Relaxed structures from a DFT study of SiH4 adsorbed on bare GaAs(110)

They can include metastable forms and reference structures, such as a clean host or a free molecule. Learned potentials proposed many of the starting structures, and made any amorphous part.

A slab (As30Ga30H4Si), relaxed in r2SCAN+rVV10 with the first 24 atoms held:
65
Lattice="11.9803 0 0 0 11.2952 0 0 0 25" pbc="T T F"
As 1.997 1.584 5
As 5.99 1.583 5.001
As 9.984 1.584 5
As 1.997 7.231 5
As 5.99 7.231 5
As 9.984 7.231 5
Ga 0 0.397 5.671
Ga 3.993 0.396 5.671
Ga 7.987 0.396 5.671
Ga 0 6.044 5.671
Ga 3.993 6.044 5.671
Ga 7.987 6.044 5.671
Ga 1.996 2.787 7.159
Ga 5.99 2.787 7.159
Ga 9.984 2.787 7.159
As 0 4.211 7.239
As 3.993 4.21 7.239
As 7.987 4.21 7.239
Ga 1.997 8.434 7.158
Ga 5.99 8.434 7.159
Ga 9.984 8.434 7.158
As 0 9.858 7.238
As 3.994 9.858 7.238
As 7.987 9.858 7.238
As 1.996 1.43 9.231
As 5.991 1.428 9.23
As 9.986 1.433 9.232
Ga 0 5.645 9.234
Ga 7.986 5.645 9.234
Ga 3.993 5.65 9.226
As 1.995 7.081 9.233
As 5.991 7.081 9.231
As 9.983 7.08 9.233
Ga 0.001 11.29 9.234
Ga 3.992 11.29 9.233
Ga 7.99 11.294 9.231
As 0.002 4.211 11.23
As 3.995 4.216 11.204
As 7.985 4.212 11.232
As 0.005 9.856 11.23
As 3.989 9.85 11.226
As 7.986 9.86 11.224
Ga 2.003 2.791 11.298
Ga 5.984 2.79 11.295
Ga 9.984 2.791 11.301
Ga 1.996 8.42 11.317
Ga 5.99 8.434 11.305
Ga 9.985 8.438 11.303
Ga 3.985 0.391 12.787
Ga 7.991 0.399 12.788
Ga 11.978 0.401 12.79
Ga 0.005 6.045 12.799
Ga 7.99 6.051 12.796
Ga 4.003 5.978 12.861
As 1.996 1.588 13.461
As 5.983 1.576 13.452
As 9.983 1.59 13.464
As 2.004 7.221 13.472
As 5.995 7.241 13.456
As 9.988 7.236 13.462
H 4.067 4.486 14.337
H 6.155 4.445 15.561
Si 4.685 4.423 15.712
H 4.209 3.171 16.338
H 4.211 5.612 16.455
